Relaxed point defects in LiMgBN2 (I-4m2)

Each is one defect in a periodic cell, named by the atoms that it adds and removes. Nearby atoms may have rearranged, and its site needn't be the most stable one. Unless it was free, the lattice is the bulk crystal's, which may come from another functional.

N in place of one Mg atom (B16Li16Mg15N33, charge -2, atomic moments summing to 0.6 μB), relaxed in r2SCAN+rVV10:
80
Lattice="7.5166 7.5166 0 -7.5166 7.5166 0 0 7.5166 8.8596" pbc="T T T"
B 3.68 3.734 0.019
B -3.783 7.471 0.04
B -0.011 7.489 0.045
B -0.012 11.249 0.037
B 3.786 11.221 0.005
N -0.106 2.795 0.986
N 0 4.246 1.106
N 0.131 14.754 1.239
N 3.612 7.432 1.302
N 3.805 11.194 1.338
N -3.76 7.439 1.372
N -0.031 7.525 1.378
N -3.845 11.204 1.352
N -0.025 11.187 1.366
Li -1.929 7.493 2.204
Li 1.882 7.499 2.193
Mg 3.862 9.252 2.231
Li -5.803 11.103 2.222
Li 5.741 11.145 2.239
Li -1.936 11.169 2.2
Li 1.9 11.189 2.187
Mg -3.731 13.135 2.237
Mg 3.755 13.066 2.236
Li 1.814 14.979 2.193
Mg -3.822 9.328 2.253
Mg -0.007 9.363 2.266
Mg -0.091 13.083 2.258
Li -0.267 16.397 2.328
Mg -0.004 5.765 2.384
N -1.894 5.63 3.144
N -5.631 9.283 3.149
N -1.913 9.321 3.071
N 1.898 9.333 3.078
N 1.874 13.025 3.095
N 1.88 5.624 3.155
N -1.925 12.877 3.167
N 5.552 9.493 3.27
B -1.941 9.347 4.404
B 1.927 9.349 4.41
B 1.882 13.113 4.422
B -5.627 13.139 4.489
B -1.936 13.066 4.476
B 5.61 13.135 4.479
B 1.849 16.867 4.47
B -1.928 16.953 4.58
N -1.954 9.37 5.736
N 1.938 9.367 5.746
N -5.636 13.144 5.824
N 5.614 13.14 5.812
N -1.941 13.192 5.812
N 1.883 13.181 5.758
N 1.82 16.921 5.819
N -1.889 16.913 5.932
Li -0.014 9.384 6.57
Mg -1.903 11.263 6.578
Mg 1.866 11.271 6.566
Li -0.026 13.134 6.623
Li 3.716 16.895 6.64
Li -3.774 13.151 6.7
Li 3.731 13.167 6.661
Mg -5.649 15.037 6.669
Mg -1.895 15.028 6.696
Mg 1.853 15.036 6.651
Mg 5.616 15.04 6.672
Li -3.762 16.91 6.702
Li -0.024 16.914 6.707
Mg -1.902 18.799 6.716
Mg 1.863 18.781 6.681
Li -0.012 20.687 6.681
N -0.012 11.256 7.307
N -0.02 7.545 7.454
N -3.758 11.253 7.526
N 3.706 11.299 7.541
N 3.739 15.033 7.502
N -3.786 15.027 7.565
N -0.006 14.998 7.571
N -0.009 18.823 7.562
B -0.026 11.131 8.667
B 3.691 14.989 8.842
B 0.041 22.434 8.802

N in place of one Mg atom (B16Li16Mg15N33, charge -4, atomic moments summing to 0.7 μB), loosely relaxed in r2SCAN+rVV10:
80
Lattice="7.5166 7.5166 0 -7.5166 7.5166 0 0 7.5166 8.8596" pbc="T T T"
B 0.005 11.287 0.003
N 0.082 3.861 1.239
N -3.559 7.381 1.241
N -0.12 14.766 1.178
N 3.775 7.422 1.305
N 0.063 7.479 1.288
N -3.72 11.146 1.308
N 0.034 11.165 1.332
N 3.718 11.17 1.282
Mg 0.056 5.618 2.174
Li -1.834 7.444 2.152
Li 1.955 7.471 2.16
Mg 0.034 9.316 2.198
Li -1.871 11.149 2.168
Li 1.928 11.134 2.17
Mg -3.725 13.042 2.166
Mg 0.116 13.089 2.211
Mg 3.775 13.065 2.178
Li -1.8 14.986 2.199
Mg -3.883 9.184 2.254
Mg 3.908 9.336 2.264
Li -5.753 11.102 2.297
Li 0.191 16.486 2.275
Li 6.182 11.001 2.602
N -1.82 5.601 3.071
N 1.932 5.635 3.061
N 5.672 9.166 3.146
N -1.849 9.281 3.052
N 1.919 9.286 3.062
N 1.947 12.857 3.137
N -1.845 13.001 3.059
N -5.572 9.395 3.203
B -1.861 5.642 4.401
B 1.906 5.645 4.392
B -1.884 9.359 4.381
B 1.916 9.363 4.392
B 1.925 13.041 4.446
B -1.866 13.089 4.386
B -1.328 17.072 4.418
N -0.024 17.829 4.407
B 1.348 17.174 4.451
N -1.893 9.425 5.716
N 1.889 9.424 5.725
N -5.631 13.193 5.727
N -1.879 13.156 5.722
N 5.601 13.199 5.736
N 1.893 13.171 5.782
N -1.898 16.93 5.76
N 1.86 16.948 5.809
Li -3.832 9.434 6.526
Li 3.822 9.409 6.536
Mg -1.884 15.084 6.522
Mg 1.879 15.101 6.543
Li -0.012 5.677 6.577
Mg 1.889 7.547 6.615
Mg -1.9 7.556 6.606
Li -0.001 9.418 6.585
Mg -5.678 11.281 6.584
Mg -1.889 11.285 6.615
Mg 1.891 11.283 6.631
Mg 5.669 11.271 6.555
Li -3.764 13.168 6.604
Li 0.005 13.153 6.61
Li -0.011 16.961 6.577
Li 3.76 13.173 6.652
N -0.001 7.566 7.394
N -0.005 11.265 7.438
N -3.763 15.034 7.448
N -3.753 11.325 7.476
N 3.763 11.297 7.498
N -0.016 14.983 7.48
N 3.763 15.056 7.498
N -0.015 18.925 7.538
B 7.47 14.921 8.741
B 0.028 11.319 8.789
B -3.674 14.964 8.785
B 0.017 14.985 8.81
B 3.773 15 8.834
B -3.736 18.731 8.836
B 3.75 18.755 8.816

Li in place of one N atom (B16Li17Mg16N31, charge -2, atomic moments summing to 0.6 μB), relaxed in r2SCAN+rVV10:
80
Lattice="7.5166 7.5166 0 -7.5166 7.5166 0 0 7.5166 8.8596" pbc="T T T"
B -3.723 7.521 0.025
N 0.011 3.8 1.295
N -0.013 7.517 1.327
N 3.638 7.503 1.261
N 0.035 11.215 1.315
N 3.81 11.248 1.293
N -3.702 11.321 1.318
Li 5.633 7.361 1.432
N -3.702 7.537 1.36
Mg 0.085 13.247 1.899
Mg 0.005 1.824 2.026
Li -1.842 3.737 2.224
Li 1.888 3.784 2.179
Mg -3.71 5.611 2.181
Mg 0.005 5.643 2.223
Mg 3.752 5.672 2.216
Li 1.862 7.516 2.201
Mg 0.021 9.387 2.234
Mg 3.794 9.354 2.18
Mg -3.694 9.45 2.205
Li -1.807 11.328 2.206
Li 1.904 11.251 2.189
Li -1.864 7.527 2.27
Li -5.519 7.533 2.355
N -5.585 9.461 3.001
N 1.928 13.12 2.998
N -1.813 13.297 3.004
N -1.858 5.634 3.118
N 1.879 5.652 3.093
N -1.843 9.418 3.125
N 1.911 9.376 3.083
N 5.651 9.399 3.115
Li -1.116 15.079 3.775
B -5.619 9.45 4.337
B -1.911 13.075 4.331
B 1.891 13.116 4.333
B 1.928 9.389 4.42
B 5.571 9.538 4.447
B -5.616 13.157 4.43
B -1.851 5.659 4.459
B -1.845 9.375 4.465
N 1.864 13.136 5.673
N -1.874 13.162 5.672
N 1.857 16.926 5.674
N -1.844 9.345 5.801
N 1.931 9.394 5.757
N -5.605 13.155 5.766
N 5.674 13.194 5.795
N -1.884 16.913 5.779
Mg 1.843 15.033 6.518
Li -3.758 9.364 6.572
Mg -5.622 11.262 6.595
Mg -1.856 11.253 6.587
Mg 1.894 11.282 6.588
Li -3.745 13.139 6.611
Li 0.009 13.144 6.568
Li 3.76 13.187 6.573
Li 0.011 16.919 6.608
Li 0.043 9.366 6.691
Mg 5.662 11.314 6.653
Mg -5.592 15.036 6.65
Mg -1.873 15.022 6.677
Li -3.745 16.929 6.661
Li 0.043 20.688 6.728
Mg 5.677 15.03 6.834
N 3.666 15.037 7.446
N 0.142 7.541 7.543
N -3.735 11.265 7.476
N 0.019 11.31 7.479
N 3.762 11.301 7.503
N -3.721 15.019 7.546
N 0.01 15.016 7.511
N 0.034 18.746 7.5
B -3.717 11.25 8.815
B 0.008 11.313 8.817
B 3.789 11.322 8.841
B 7.221 14.74 8.8
B 3.663 15.028 8.781
B 0.03 18.751 8.838
B 0.009 15.026 8.85

Li in place of one N atom (B16Li17Mg16N31, charge -4), loosely relaxed in r2SCAN+rVV10:
80
Lattice="7.5166 7.5166 0 -7.5166 7.5166 0 0 7.5166 8.8596" pbc="T T T"
B -3.717 3.722 0.004
B 0.022 3.835 0.002
B -3.716 7.518 0.03
B 0.006 7.516 0.02
B 0.021 11.201 0.001
B -3.718 11.313 0.005
N -0.01 3.874 1.336
N 3.598 7.517 1.273
Li 5.617 7.521 1.309
N -0.012 11.162 1.336
N -3.74 11.283 1.343
N 3.777 11.268 1.342
N -3.735 7.517 1.366
N -0.047 7.516 1.356
Mg -0.055 1.816 1.835
Mg -0.054 13.221 1.834
Li 1.856 3.781 2.2
Mg 3.774 5.675 2.188
Li 1.853 7.516 2.209
Mg -3.747 9.416 2.234
Mg 3.773 9.36 2.189
Li 1.855 11.252 2.199
Mg 3.764 13.134 2.234
Li 1.882 15.031 2.246
Mg -0.012 5.668 2.286
Li -1.904 7.517 2.287
Mg -0.014 9.366 2.285
Li -1.854 11.288 2.255
Li 5.664 11.257 2.254
N -5.659 9.422 2.986
N 1.855 13.125 2.991
N 1.886 5.663 3.101
N 1.885 9.369 3.102
N 5.65 9.354 3.1
N -1.867 13.191 3.099
N -1.89 5.653 3.174
N -1.889 9.378 3.179
Li -1.14 15.031 3.695
B -5.658 9.426 4.321
B 1.856 13.122 4.326
B 1.946 9.403 4.438
B 5.585 9.528 4.435
B -1.932 13.019 4.433
B -5.571 13.146 4.438
B -1.851 9.349 4.524
B 5.666 13.199 4.519
N 1.863 13.144 5.667
N 1.864 16.921 5.662
N 1.985 9.417 5.772
N -5.532 13.131 5.772
N -1.851 13.128 5.771
N -1.849 16.934 5.773
N -1.808 9.329 5.856
N 5.709 13.22 5.851
Mg 1.844 15.034 6.524
Li -3.726 9.34 6.6
Mg -5.591 11.251 6.605
Mg 1.924 11.297 6.603
Li 0.026 13.143 6.615
Li 3.792 13.211 6.598
Mg -5.545 15.033 6.626
Li 0.03 16.925 6.614
Mg -1.82 11.213 6.69
Li -3.707 13.122 6.671
Mg -1.845 15.03 6.676
Li -3.708 16.947 6.67
Mg -1.821 18.853 6.689
Li 0.091 9.348 6.854
Li 0.09 20.719 6.85
Mg 5.736 15.031 7.003
N -3.728 11.246 7.525
N 0.081 11.337 7.524
N 3.787 11.305 7.526
N 0.026 15.034 7.54
N 3.64 15.033 7.456
N 0.08 18.732 7.523
N 0.274 7.516 7.559
N -3.68 15.035 7.552
B 3.675 15.033 8.791
B 7.23 15.036 8.857

Li in place of one N atom (B16Li17Mg16N31, charge +1, atomic moments summing to 0.3 μB), loosely relaxed in r2SCAN+rVV10:
80
Lattice="7.5166 7.5166 0 -7.5166 7.5166 0 0 7.5166 8.8596" pbc="T T T"
B -3.777 7.518 0
B 3.786 7.516 0.017
B -7.415 7.563 0.121
N -3.765 11.267 1.23
N 3.758 11.28 1.231
N -0.002 3.739 1.307
N -3.743 7.516 1.332
N 0 7.516 1.308
N -0.004 11.297 1.303
N 3.752 7.514 1.35
Li -1.883 3.759 2.142
Li 1.877 3.754 2.142
Mg 3.72 9.429 2.149
Li -1.888 11.267 2.139
Li 1.881 11.275 2.137
Mg -3.722 5.614 2.155
Mg -0.001 5.626 2.191
Mg 3.715 5.6 2.15
Li -1.874 7.517 2.229
Li 1.873 7.516 2.233
Mg -3.724 9.417 2.158
Mg -0.001 9.408 2.191
Mg -0.006 16.907 2.225
Li -5.527 7.512 2.296
Mg -0.006 13.143 2.257
Li 5.489 7.513 2.387
N -5.603 9.412 3.028
N 5.592 9.426 3.035
N -1.936 13.115 3.035
N 1.923 13.129 3.033
N -1.871 5.619 3.07
N 1.87 5.616 3.072
N -1.872 9.412 3.073
N 1.873 9.416 3.069
B -1.851 5.645 4.405
B 1.85 5.643 4.408
B -5.638 9.37 4.366
B -1.852 9.386 4.409
B 1.852 9.39 4.405
B 5.635 9.382 4.374
B -1.89 13.163 4.373
B 1.885 13.175 4.371
Li 0.027 15.012 4.912
N 1.831 9.375 5.746
N -5.687 13.174 5.749
N -1.821 13.229 5.71
N 1.818 13.236 5.71
N 5.685 13.176 5.747
N -1.822 16.841 5.712
N 1.82 16.834 5.705
N -1.832 9.373 5.75
Mg 1.866 7.518 6.647
Li -3.726 9.389 6.581
Li 3.724 9.393 6.579
Li 0.001 9.454 6.645
Mg -5.651 11.255 6.568
Mg -1.862 11.293 6.568
Mg 1.86 11.294 6.563
Mg 5.652 11.26 6.571
Li -3.792 13.16 6.581
Li 3.793 13.163 6.581
Li -0.001 20.62 6.646
Mg -1.862 7.516 6.653
Li -0.004 13.141 6.718
Mg -1.939 15.034 6.729
Mg 1.945 15.037 6.741
Li 0 16.925 6.71
N -3.758 11.276 7.412
N 3.753 11.277 7.411
N 0.002 11.301 7.493
N -3.794 15.035 7.521
N 0.001 15.034 7.489
N 3.802 15.033 7.538
N 0.001 18.767 7.489
N 0.002 7.524 7.687
B -3.759 11.279 8.753
B 0 11.275 8.83
B 3.752 11.271 8.751
B -0.002 15.034 8.834
B -0.001 18.794 8.826

Li in place of one N atom (B16Li17Mg16N31, charge -1, atomic moments summing to 0.3 μB), loosely relaxed in r2SCAN+rVV10:
80
Lattice="7.5166 7.5166 0 -7.5166 7.5166 0 0 7.5166 8.8596" pbc="T T T"
B -3.798 7.516 0.031
B 0.007 7.512 0.049
B 3.811 7.515 0.039
B 0.004 11.392 0.034
B 0.004 3.636 0.056
B -3.758 11.272 0.076
B 3.762 11.281 0.079
Li -0.125 15.228 0.576
N 0.019 3.681 1.398
N -3.762 7.527 1.372
N 0.024 7.518 1.38
N 3.817 7.526 1.382
N -3.73 11.277 1.405
N 3.771 11.288 1.408
N 0.02 11.354 1.375
Mg -3.745 5.645 2.233
Mg 0.024 5.62 2.211
Li -1.842 7.52 2.23
Li 1.885 7.519 2.232
Mg -3.725 9.407 2.237
Mg 0.023 9.423 2.201
Mg 3.772 9.414 2.226
Li -5.597 11.263 2.235
Li -1.858 11.297 2.245
Li 1.9 11.301 2.247
Li 5.64 11.264 2.233
Mg -3.728 13.152 2.222
Mg 0.017 13.199 2.423
Li -1.955 15.051 2.547
Li 1.971 15.052 2.456
Mg 0.019 16.929 2.544
N -1.848 5.629 3.039
N 1.899 5.628 3.042
N -1.837 9.408 3.053
N 1.89 9.409 3.051
N -5.528 9.462 3.238
N 5.567 9.475 3.25
N -1.923 13.108 3.22
N 1.959 13.121 3.215
B -1.971 9.469 4.38
B 1.983 9.465 4.382
B -5.52 13.068 4.372
B 5.531 13.064 4.365
B -1.907 13.103 4.557
B 1.915 13.113 4.551
B -1.935 16.97 4.586
B 1.944 16.96 4.574
N -2.099 9.495 5.703
N 2.064 9.488 5.71
N -5.437 13.028 5.698
N 5.399 13.021 5.686
N -1.856 13.13 5.889
N 1.829 13.129 5.882
N -1.865 16.918 5.915
N 1.839 16.919 5.901
Li -0.012 5.527 6.189
N -0.008 7.477 6.212
Li -0.011 9.448 6.23
Mg 2.024 7.498 6.435
Mg 5.451 15.014 6.406
Mg -1.909 11.241 6.728
Mg 1.883 11.24 6.724
Li -3.719 13.117 6.745
Mg -1.865 15.019 6.718
Mg 1.847 15.022 6.713
Mg -1.92 18.812 6.742
Mg 1.896 18.807 6.739
Li -0.01 13.112 6.753
Li 3.693 13.115 6.751
Li -3.732 16.927 6.762
Li -0.009 16.939 6.764
Li 3.704 16.931 6.768
B -0.039 7.473 7.511
N -0.011 11.169 7.574
N -3.763 11.272 7.61
N 3.735 11.267 7.608
N -3.736 15.019 7.554
N -0.01 15.022 7.577
N 3.71 15.019 7.564
N -0.011 18.883 7.552

Li in place of one N atom (B16Li17Mg16N31, charge -3, atomic moments summing to 0.4 μB), loosely relaxed in r2SCAN+rVV10:
80
Lattice="7.5166 7.5166 0 -7.5166 7.5166 0 0 7.5166 8.8596" pbc="T T T"
B -3.71 7.517 0.045
B 0.003 7.516 0.008
B 7.15 7.521 0.007
N 0.004 3.797 1.331
N -0.039 7.517 1.345
N 3.593 7.517 1.288
N 0.003 11.238 1.327
N 3.798 11.24 1.328
N -3.719 11.311 1.327
N -3.708 7.518 1.381
Li 5.595 7.521 1.475
Mg 0.025 1.764 1.932
Mg 0.026 13.269 1.934
Li 1.878 3.772 2.202
Mg -3.714 5.597 2.214
Mg -0.008 5.64 2.245
Mg 3.752 5.68 2.205
Li 1.833 7.517 2.227
Mg -3.711 9.438 2.215
Mg -0.009 9.395 2.246
Mg 3.75 9.354 2.205
Li 5.68 11.221 2.242
Li -1.837 11.328 2.242
Li 1.877 11.262 2.202
Li -1.873 7.518 2.305
Li 1.98 15.033 2.357
N -5.604 9.438 3.012
N 1.913 13.112 3.015
N 1.873 5.644 3.105
N 5.668 9.295 3.063
N 1.873 9.389 3.107
N -1.85 13.254 3.063
N -1.864 5.62 3.16
N -1.865 9.414 3.164
Li -1.074 15.033 3.785
B -5.634 9.437 4.347
B 1.913 9.396 4.444
B 5.587 9.497 4.393
B -1.931 13.053 4.392
B 1.884 13.112 4.35
B -5.604 13.153 4.442
B -1.844 5.667 4.502
B -1.845 9.365 4.507
N -1.867 13.143 5.732
N 1.861 13.137 5.69
N -1.866 16.922 5.733
N 1.86 16.929 5.686
N -1.824 9.332 5.841
N 1.944 9.396 5.78
N -5.574 13.15 5.779
N 5.693 13.216 5.837
Mg 1.846 15.033 6.538
Li -3.747 9.345 6.596
Mg -1.839 11.234 6.647
Mg -5.607 11.261 6.614
Mg 1.907 11.286 6.612
Mg 5.677 11.316 6.647
Li 0.015 13.135 6.607
Li 3.772 13.204 6.594
Li 0.017 16.928 6.607
Li 0.066 9.352 6.747
Li -3.723 13.131 6.656
Li -7.451 13.198 6.745
Mg -5.57 15.032 6.674
Mg -1.863 15.031 6.681
Li -3.722 16.934 6.655
Mg 5.694 15.031 6.951
N -3.73 11.252 7.51
N 0.046 11.311 7.516
N 3.784 11.296 7.509
N 0.015 15.032 7.527
N 3.649 15.031 7.473
N 0.045 18.755 7.512
N 0.208 7.515 7.606
N -3.696 15.034 7.565
B -3.716 11.234 8.849
B 3.799 11.316 8.848
B 3.664 15.033 8.808
B 0.016 18.755 8.849
B 0.017 11.312 8.853

Mg in place of one N atom (B16Li16Mg17N31, charge +1), loosely relaxed in r2SCAN+rVV10:
80
Lattice="7.5166 7.5166 0 -7.5166 7.5166 0 0 7.5166 8.8596" pbc="T T T"
B -0.007 3.79 0.007
B -3.805 7.503 0.016
B -0.006 7.539 0.013
B 3.793 7.498 0.023
B -3.771 11.234 0.019
B 3.749 11.24 0.033
B -0.003 11.222 0.104
N -0.016 3.778 1.342
N -3.857 7.343 1.343
N -0.01 7.392 1.338
N -3.812 11.105 1.347
N 3.834 7.338 1.351
N 0 10.978 1.405
N 3.79 11.114 1.362
Mg -0.005 1.816 1.956
Mg -0.009 5.577 2.242
Li -1.938 7.39 2.154
Li 1.919 7.385 2.159
Mg -3.851 9.231 2.224
Mg 3.835 9.233 2.217
Li -1.959 11.045 2.195
Li 1.936 11.053 2.203
Li -5.689 11.182 2.234
Li 5.669 11.18 2.24
Mg -3.766 12.975 2.233
Mg 3.743 12.989 2.237
Mg -0.004 9.171 2.321
Li 1.865 14.798 2.344
Li -1.893 14.788 2.384
Mg -0.024 12.752 2.565
N -1.901 5.545 3.104
N 1.884 5.539 3.102
N -5.754 9.206 3.074
N -1.945 9.214 3.09
N 1.937 9.211 3.094
N 5.736 9.204 3.072
N -1.958 12.877 3.24
N 1.913 12.91 3.215
B -1.924 5.683 4.426
B 1.913 5.677 4.424
B -1.952 9.411 4.409
B 1.939 9.396 4.415
B -1.787 16.91 4.4
B 1.771 16.918 4.403
B 1.918 13.107 4.541
B -1.953 13.089 4.561
N 1.911 9.547 5.745
N -1.93 9.568 5.738
N -1.831 17.076 5.735
N 1.813 17.087 5.737
N -5.614 13.314 5.761
N 5.605 13.318 5.764
N -1.9 13.287 5.877
N 1.882 13.286 5.861
Li 0.001 5.822 6.221
Li -0.008 9.619 6.42
Mg -1.979 7.705 6.562
Mg 1.953 7.684 6.597
Li 3.792 9.546 6.631
Li -3.817 9.557 6.633
Mg 5.625 11.428 6.644
Li -0.007 17 6.593
Mg -5.652 11.44 6.669
Mg -1.906 11.393 6.721
Mg 1.888 11.387 6.703
Li -3.75 13.282 6.727
Li -0.009 13.272 6.716
Li 3.736 13.282 6.719
Mg -1.878 15.178 6.673
Mg 1.87 15.183 6.669
N -0.022 7.675 7.474
N -0.005 11.365 7.526
N 3.784 11.391 7.55
N -0.004 15.21 7.543
N -3.804 11.391 7.563
N -3.75 15.197 7.55
N 3.748 15.19 7.555
N -0.031 19.212 7.686
B 0.075 8.412 8.579
Mg -0.207 21.133 8.831

Mg in place of one N atom (B16Li16Mg17N31, charge +3), loosely relaxed in r2SCAN+rVV10:
80
Lattice="7.5166 7.5166 0 -7.5166 7.5166 0 0 7.5166 8.8596" pbc="T T T"
B 3.781 7.453 0.004
B -0.209 14.708 0.188
Mg -1.938 12.842 0.805
N 0.069 3.86 1.295
N 3.933 7.377 1.342
N -3.678 7.594 1.331
N 0.019 7.577 1.292
N 3.801 11.268 1.299
N -0.212 11.434 1.293
N -3.55 11.521 1.311
Mg -3.649 5.654 2.114
Mg -3.632 9.503 2.135
Li -1.854 3.793 2.164
Li 1.924 3.893 2.154
Mg -0.007 5.711 2.195
Li 1.83 7.546 2.203
Mg 0.013 9.431 2.179
Mg 3.818 9.387 2.155
Mg 0.094 2.123 2.266
Li -1.839 7.558 2.252
Li 2.041 11.279 2.278
Mg 0.203 13.159 2.318
Li -1.856 15.098 2.292
Li -5.259 7.59 2.502
Mg -3.834 13.25 2.541
Li -1.782 11.26 2.649
N 5.751 9.369 3.003
N -5.545 9.476 3.011
N -1.755 13.246 3.02
N -1.849 5.65 3.095
N -1.83 9.419 3.14
N 1.924 9.419 3.06
N 2.014 13.221 3.072
N 1.817 5.691 3.177
B -1.836 16.876 4.349
B -1.867 5.652 4.43
B -5.591 9.44 4.364
B 1.865 9.368 4.407
B -1.808 13.213 4.378
B 1.955 13.177 4.419
B 1.78 5.68 4.517
B -1.852 9.371 4.478
N 1.806 9.345 5.747
N 1.876 13.143 5.742
N -1.915 13.155 5.694
N -1.925 16.873 5.676
N 1.868 16.909 5.693
N -1.875 9.366 5.812
N -5.732 13.172 5.849
N 5.633 13.158 5.776
Mg 5.597 11.218 6.512
Li 3.723 9.347 6.576
Mg -1.903 11.283 6.629
Mg 1.838 11.257 6.594
Li -0.011 13.158 6.63
Li 3.723 13.155 6.585
Mg -1.908 15.023 6.631
Mg 1.856 15.035 6.622
Mg 5.579 15.032 6.629
Li -0.027 16.877 6.565
Li 3.738 16.913 6.633
Mg 1.856 18.768 6.631
Li -0.043 20.595 6.614
Li -0.038 9.447 6.651
Li -3.802 13.16 6.659
Mg -5.663 15.031 6.718
N -3.784 11.273 7.483
N -0.022 11.297 7.485
N 3.74 11.26 7.512
N -3.773 15.04 7.518
N -0.026 15.034 7.474
N 3.722 15.007 7.537
N -0.062 18.736 7.493
N -0.075 7.468 7.792
B -3.751 11.268 8.818
B 0.018 11.341 8.816
B 3.768 11.344 8.836
B -0.009 15.064 8.812
B -0.066 18.79 8.816
B -3.724 15.078 8.852

Mg in place of one N atom (B16Li16Mg17N31, charge -1), loosely relaxed in r2SCAN+rVV10:
80
Lattice="7.5166 7.5166 0 -7.5166 7.5166 0 0 7.5166 8.8596" pbc="T T T"
B 0.004 3.758 0.008
B 0.026 7.517 0.006
B 3.792 7.507 0.008
B 0.01 11.283 0.058
Mg -1.063 14.081 0.246
N -0.04 3.732 1.343
N -3.775 7.389 1.311
N 0.005 7.426 1.339
N -3.841 11.125 1.321
N 3.766 11.206 1.325
N 3.782 7.447 1.355
N 0.014 11.113 1.39
Mg -0.016 1.733 2.007
Li 1.801 14.92 2.05
Li -1.946 11.137 2.117
Mg -3.773 13.013 2.143
Mg 0.001 5.572 2.226
Li -1.899 7.427 2.167
Li 1.894 7.44 2.213
Mg -3.832 9.265 2.191
Mg -0.004 9.276 2.242
Mg 3.774 9.34 2.193
Li -5.694 11.151 2.212
Li 1.889 11.17 2.177
Li 5.657 11.208 2.231
Mg 3.746 13.068 2.226
Mg -0.082 12.899 2.476
Li -2.013 14.896 2.647
N -5.711 9.239 3.049
N -1.89 5.569 3.073
N 1.882 5.563 3.109
N -1.923 9.274 3.069
N 1.898 9.295 3.077
N 5.639 9.333 3.109
N 1.882 13.027 3.133
N -2.028 12.895 3.247
B -1.877 5.639 4.404
B 1.888 5.671 4.443
B -1.905 9.395 4.399
B 1.898 9.389 4.408
B 5.673 9.446 4.445
B 1.834 16.883 4.377
B 1.909 13.137 4.469
B -1.969 13.063 4.566
N -1.874 9.486 5.736
N 1.891 9.473 5.739
N 5.66 13.229 5.737
N 1.882 17.001 5.711
N 1.903 13.228 5.802
N -5.631 13.274 5.782
N -1.827 17.03 5.782
N -1.857 13.243 5.88
Li 0.01 5.72 6.62
Mg -1.916 7.594 6.58
Li -3.772 9.491 6.616
Li 0.017 9.512 6.598
Li 3.788 9.485 6.623
Mg -5.622 11.353 6.629
Mg 1.887 15.129 6.628
Mg 1.918 7.644 6.697
Mg -1.87 11.342 6.688
Mg 1.884 11.322 6.672
Li 0.019 13.227 6.704
Li 3.785 13.215 6.749
Li -3.74 13.251 6.691
Mg -1.834 15.141 6.667
Li 0.036 17.007 6.656
Mg -1.844 18.914 6.762
N -3.758 11.345 7.517
N 3.747 11.305 7.516
N 0.004 11.364 7.53
N -3.699 15.125 7.509
N 0.034 15.127 7.534
N 3.733 15.178 7.536
N -0.039 7.648 7.599
N 0.079 18.846 7.574
B 0.531 8.295 8.658
B -3.751 15.022 8.839
B -3.79 18.737 8.849
B -3.76 11.268 8.851

Mg in place of one N atom (B16Li16Mg17N31, charge +2, atomic moments summing to 0.4 μB), loosely relaxed in r2SCAN+rVV10:
80
Lattice="7.5166 7.5166 0 -7.5166 7.5166 0 0 7.5166 8.8596" pbc="T T T"
B 0.043 3.833 0.031
B 0.026 7.512 0.049
B 3.745 7.502 0.027
B -3.72 11.295 0.016
B 3.767 11.291 0.042
B -3.709 7.538 0.055
B -0.237 14.78 0.145
N -0.025 11.193 1.305
N -3.813 11.265 1.342
N -0.01 3.781 1.367
N -3.759 7.506 1.391
N -0.028 7.496 1.386
N 3.643 7.504 1.351
N 3.734 11.266 1.38
Mg -0.068 13.093 2.091
Mg -0.001 1.915 2.168
Li 5.518 7.466 2.17
Mg 3.705 9.392 2.239
Li 5.619 11.245 2.206
Li 1.837 11.257 2.234
Mg 3.739 13.134 2.235
Mg -0.018 5.634 2.271
Li -5.541 7.501 2.301
Li -1.899 7.511 2.256
Li 1.822 7.503 2.31
Mg -3.769 9.386 2.253
Mg -0.015 9.37 2.264
Li -1.891 11.246 2.257
Li -5.677 11.276 2.286
Mg -3.823 13.14 2.313
N 5.655 9.285 2.998
N 1.779 13.186 3.019
N -5.686 9.339 3.103
N -1.906 9.403 3.127
N -1.889 13.177 3.068
N -1.905 5.605 3.189
N 1.846 5.613 3.192
N 1.857 9.39 3.19
B -1.834 16.802 4.336
B -1.854 13.188 4.414
B 1.822 13.193 4.357
B 1.879 16.887 4.447
B -1.823 5.675 4.514
B 1.902 9.425 4.527
B -1.853 9.471 4.457
B -5.642 13.193 4.527
N -1.84 13.194 5.748
N 1.925 13.199 5.693
N -1.821 16.846 5.673
N -1.794 9.513 5.795
N 1.952 16.923 5.785
N 1.955 9.459 5.87
N -5.615 13.235 5.865
N 5.754 13.227 5.865
Li 3.774 13.234 6.284
Mg 5.752 11.186 6.395
Mg -1.762 7.689 6.554
Li -3.697 9.49 6.644
Li 0.052 13.203 6.61
Li -3.677 16.907 6.646
Li 0.087 9.538 6.729
Mg -5.594 11.304 6.675
Mg -1.823 11.37 6.696
Mg 1.956 11.369 6.672
Li -7.406 13.187 6.661
Li -3.72 13.207 6.674
Mg -1.814 15.027 6.678
Mg 1.939 15.037 6.676
Li 0.071 16.877 6.658
Mg -5.584 15.105 6.776
N 3.986 11.49 7.547
N -0.04 18.842 7.491
N -3.72 11.314 7.563
N 0.087 11.385 7.556
N 3.929 14.886 7.554
N -3.68 15.096 7.578
N 0.074 15.051 7.567
N 0.006 7.587 7.736
Mg 5.346 13.134 8.205
B -0.025 18.746 8.832
